Relaxed structures: ScInS2

Biaxial strain was applied to ScInS2 in the (0001) plane. Positive strain is tensile. Indices refer to the conventional cell of the ordered crystal (P63/mmc). The atoms and the rest of the lattice relaxed, so that the only stress is the imposed one.

ScInS2 (P63/mmc), relaxed in N12 (VASP):
{"group": "P6_3/mmc", "cell": {"a": 3.659, "c": 14.806}, "sites": [["In", "2c", "1/3", "2/3", 0.25], ["S", "4f", "1/3", "2/3", 0.5963], ["Sc", "2a", 0, 0, 0]]}

ScInS2 (P63/mmc), relaxed in PBEsol+D3(BJ)-ATM (our DFT code):
{"group": "P6_3/mmc", "cell": {"a": 3.617, "c": 14.536}, "sites": [["In", "2c", "1/3", "2/3", 0.25], ["S", "4f", "1/3", "2/3", 0.6004], ["Sc", "2a", 0, 0, 0]]}

ScInS2 (P63/mmc), relaxed in r2SCAN+rVV10 (VASP):
{"group": "P6_3/mmc", "cell": {"a": 3.719, "c": 14.83}, "sites": [["In", "2c", "1/3", "2/3", 0.25], ["S", "4f", "1/3", "2/3", 0.5976], ["Sc", "2a", 0, 0, 0]]}

ScInS2 (P63/mmc), relaxed in r2SCANh (our DFT code):
{"group": "P6_3/mmc", "cell": {"a": 3.737, "c": 14.909}, "sites": [["In", "2c", "1/3", "2/3", 0.25], ["S", "4f", "1/3", "2/3", 0.5963], ["Sc", "2a", 0, 0, 0]]}

ScInS2 (P63/mmc), -1.5% biaxial strain in the (0001) plane, relaxed in HSE06 (our DFT code):
{"group": "P6_3/mmc", "cell": {"a": 3.682, "c": 15.048}, "sites": [["In", "2c", "1/3", "2/3", 0.25], ["S", "4f", "1/3", "2/3", 0.5965], ["Sc", "2a", 0, 0, 0]]}

ScInS2 (P63/mmc), -1.5% biaxial strain in the (0001) plane, relaxed in PBEsol (Quantum ESPRESSO):
{"group": "P6_3/mmc", "cell": {"a": 3.615, "c": 14.786}, "sites": [["In", "2c", "1/3", "2/3", 0.25], ["S", "4f", "1/3", "2/3", 0.5995], ["Sc", "2a", 0, 0, 0]]}

ScInS2 (P63/mmc), -1.5% biaxial strain in the (0001) plane, relaxed in r2SCAN (our DFT code):
{"group": "P6_3/mmc", "cell": {"a": 3.682, "c": 14.998}, "sites": [["In", "2c", "1/3", "2/3", 0.25], ["S", "4f", "1/3", "2/3", 0.5974], ["Sc", "2a", 0, 0, 0]]}

ScInS2 (P63/mmc), -1.5% biaxial strain in the (0001) plane, relaxed in N12 (VASP):
{"group": "P6_3/mmc", "cell": {"a": 3.604, "c": 14.908}, "sites": [["In", "2c", "1/3", "2/3", 0.25], ["S", "4f", "1/3", "2/3", 0.5971], ["Sc", "2a", 0, 0, 0]]}

ScInS2 (P63/mmc), -1.5% biaxial strain in the (0001) plane, relaxed in PBEsol+D3(BJ)-ATM (our DFT code):
{"group": "P6_3/mmc", "cell": {"a": 3.562, "c": 14.644}, "sites": [["In", "2c", "1/3", "2/3", 0.25], ["S", "4f", "1/3", "2/3", 0.6011], ["Sc", "2a", 0, 0, 0]]}

ScInS2 (P63/mmc), -1.5% biaxial strain in the (0001) plane, relaxed in r2SCAN+rVV10 (VASP):
{"group": "P6_3/mmc", "cell": {"a": 3.664, "c": 14.939}, "sites": [["In", "2c", "1/3", "2/3", 0.25], ["S", "4f", "1/3", "2/3", 0.5983], ["Sc", "2a", 0, 0, 0]]}

ScInS2 (P63/mmc), -1.5% biaxial strain in the (0001) plane, relaxed in r2SCANh (our DFT code):
{"group": "P6_3/mmc", "cell": {"a": 3.681, "c": 15.016}, "sites": [["In", "2c", "1/3", "2/3", 0.25], ["S", "4f", "1/3", "2/3", 0.597], ["Sc", "2a", 0, 0, 0]]}

ScInS2 (P63/mmc), -3% biaxial strain in the (0001) plane, relaxed in HSE06 (our DFT code):
{"group": "P6_3/mmc", "cell": {"a": 3.626, "c": 15.151}, "sites": [["In", "2c", "1/3", "2/3", 0.25], ["S", "4f", "1/3", "2/3", 0.5973], ["Sc", "2a", 0, 0, 0]]}

ScInS2 (P63/mmc), -3% biaxial strain in the (0001) plane, relaxed in PBEsol (Quantum ESPRESSO):
{"group": "P6_3/mmc", "cell": {"a": 3.56, "c": 14.894}, "sites": [["In", "2c", "1/3", "2/3", 0.25], ["S", "4f", "1/3", "2/3", 0.6002], ["Sc", "2a", 0, 0, 0]]}

ScInS2 (P63/mmc), -3% biaxial strain in the (0001) plane, relaxed in r2SCAN (our DFT code):
{"group": "P6_3/mmc", "cell": {"a": 3.626, "c": 15.105}, "sites": [["In", "2c", "1/3", "2/3", 0.25], ["S", "4f", "1/3", "2/3", 0.5981], ["Sc", "2a", 0, 0, 0]]}

ScInS2 (P63/mmc), -3% biaxial strain in the (0001) plane, relaxed in N12 (VASP):
{"group": "P6_3/mmc", "cell": {"a": 3.549, "c": 15.007}, "sites": [["In", "2c", "1/3", "2/3", 0.25], ["S", "4f", "1/3", "2/3", 0.5978], ["Sc", "2a", 0, 0, 0]]}

ScInS2 (P63/mmc), -3% biaxial strain in the (0001) plane, relaxed in PBEsol+D3(BJ)-ATM (our DFT code):
{"group": "P6_3/mmc", "cell": {"a": 3.508, "c": 14.748}, "sites": [["In", "2c", "1/3", "2/3", 0.25], ["S", "4f", "1/3", "2/3", 0.6019], ["Sc", "2a", 0, 0, 0]]}

ScInS2 (P63/mmc), -3% biaxial strain in the (0001) plane, relaxed in r2SCAN+rVV10 (VASP):
{"group": "P6_3/mmc", "cell": {"a": 3.608, "c": 15.046}, "sites": [["In", "2c", "1/3", "2/3", 0.25], ["S", "4f", "1/3", "2/3", 0.599], ["Sc", "2a", 0, 0, 0]]}

ScInS2 (P63/mmc), -3% biaxial strain in the (0001) plane, relaxed in r2SCANh (our DFT code):
{"group": "P6_3/mmc", "cell": {"a": 3.625, "c": 15.12}, "sites": [["In", "2c", "1/3", "2/3", 0.25], ["S", "4f", "1/3", "2/3", 0.5977], ["Sc", "2a", 0, 0, 0]]}

ScInS2 (P63/mmc), -4.5% biaxial strain in the (0001) plane, relaxed in HSE06 (our DFT code):
{"group": "P6_3/mmc", "cell": {"a": 3.57, "c": 15.25}, "sites": [["In", "2c", "1/3", "2/3", 0.25], ["S", "4f", "1/3", "2/3", 0.598], ["Sc", "2a", 0, 0, 0]]}

ScInS2 (P63/mmc), -4.5% biaxial strain in the (0001) plane, relaxed in PBEsol (Quantum ESPRESSO):
{"group": "P6_3/mmc", "cell": {"a": 3.505, "c": 15.001}, "sites": [["In", "2c", "1/3", "2/3", 0.25], ["S", "4f", "1/3", "2/3", 0.6009], ["Sc", "2a", 0, 0, 0]]}

ScInS2 (P63/mmc), -4.5% biaxial strain in the (0001) plane, relaxed in r2SCAN (our DFT code):
{"group": "P6_3/mmc", "cell": {"a": 3.57, "c": 15.209}, "sites": [["In", "2c", "1/3", "2/3", 0.25], ["S", "4f", "1/3", "2/3", 0.5988], ["Sc", "2a", 0, 0, 0]]}

ScInS2 (P63/mmc), -4.5% biaxial strain in the (0001) plane, relaxed in N12 (VASP):
{"group": "P6_3/mmc", "cell": {"a": 3.494, "c": 15.1}, "sites": [["In", "2c", "1/3", "2/3", 0.25], ["S", "4f", "1/3", "2/3", 0.5987], ["Sc", "2a", 0, 0, 0]]}

ScInS2 (P63/mmc), -4.5% biaxial strain in the (0001) plane, relaxed in PBEsol+D3(BJ)-ATM (our DFT code):
{"group": "P6_3/mmc", "cell": {"a": 3.454, "c": 14.851}, "sites": [["In", "2c", "1/3", "2/3", 0.25], ["S", "4f", "1/3", "2/3", 0.6026], ["Sc", "2a", 0, 0, 0]]}

ScInS2 (P63/mmc), -4.5% biaxial strain in the (0001) plane, relaxed in r2SCAN+rVV10 (VASP):
{"group": "P6_3/mmc", "cell": {"a": 3.552, "c": 15.152}, "sites": [["In", "2c", "1/3", "2/3", 0.25], ["S", "4f", "1/3", "2/3", 0.5997], ["Sc", "2a", 0, 0, 0]]}

ScInS2 (P63/mmc), -4.5% biaxial strain in the (0001) plane, relaxed in r2SCANh (our DFT code):
{"group": "P6_3/mmc", "cell": {"a": 3.569, "c": 15.222}, "sites": [["In", "2c", "1/3", "2/3", 0.25], ["S", "4f", "1/3", "2/3", 0.5984], ["Sc", "2a", 0, 0, 0]]}

ScInS2 (P63/mmc), -4.5% biaxial strain in the (0001) plane, other dimensions held, relaxed in HSE06 (our DFT code):
{"group": "P6_3/mmc", "cell": {"a": 3.57, "c": 14.942}, "sites": [["In", "2c", "1/3", "2/3", 0.25], ["S", "4f", "1/3", "2/3", 0.5991], ["Sc", "2a", 0, 0, 0]]}

ScInS2 (P63/mmc), -4.5% biaxial strain in the (0001) plane, other dimensions held, relaxed in PBEsol (Quantum ESPRESSO):
{"group": "P6_3/mmc", "cell": {"a": 3.505, "c": 14.674}, "sites": [["In", "2c", "1/3", "2/3", 0.25], ["S", "4f", "1/3", "2/3", 0.6022], ["Sc", "2a", 0, 0, 0]]}

ScInS2 (P63/mmc), -4.5% biaxial strain in the (0001) plane, other dimensions held, relaxed in r2SCAN (our DFT code):
{"group": "P6_3/mmc", "cell": {"a": 3.57, "c": 14.89}, "sites": [["In", "2c", "1/3", "2/3", 0.25], ["S", "4f", "1/3", "2/3", 0.6], ["Sc", "2a", 0, 0, 0]]}

ScInS2 (P63/mmc), -4.5% biaxial strain in the (0001) plane, other dimensions held, relaxed in N12 (VASP):
{"group": "P6_3/mmc", "cell": {"a": 3.494, "c": 14.806}, "sites": [["In", "2c", "1/3", "2/3", 0.25], ["S", "4f", "1/3", "2/3", 0.5998], ["Sc", "2a", 0, 0, 0]]}

ScInS2 (P63/mmc), -4.5% biaxial strain in the (0001) plane, other dimensions held, relaxed in PBEsol+D3(BJ)-ATM (our DFT code):
{"group": "P6_3/mmc", "cell": {"a": 3.454, "c": 14.536}, "sites": [["In", "2c", "1/3", "2/3", 0.25], ["S", "4f", "1/3", "2/3", 0.6038], ["Sc", "2a", 0, 0, 0]]}

ScInS2 (P63/mmc), -4.5% biaxial strain in the (0001) plane, other dimensions held, relaxed in r2SCAN+rVV10 (VASP):
{"group": "P6_3/mmc", "cell": {"a": 3.552, "c": 14.83}, "sites": [["In", "2c", "1/3", "2/3", 0.25], ["S", "4f", "1/3", "2/3", 0.6009], ["Sc", "2a", 0, 0, 0]]}

ScInS2 (P63/mmc), -4.5% biaxial strain in the (0001) plane, other dimensions held, relaxed in r2SCANh (our DFT code):
{"group": "P6_3/mmc", "cell": {"a": 3.569, "c": 14.909}, "sites": [["In", "2c", "1/3", "2/3", 0.25], ["S", "4f", "1/3", "2/3", 0.5996], ["Sc", "2a", 0, 0, 0]]}
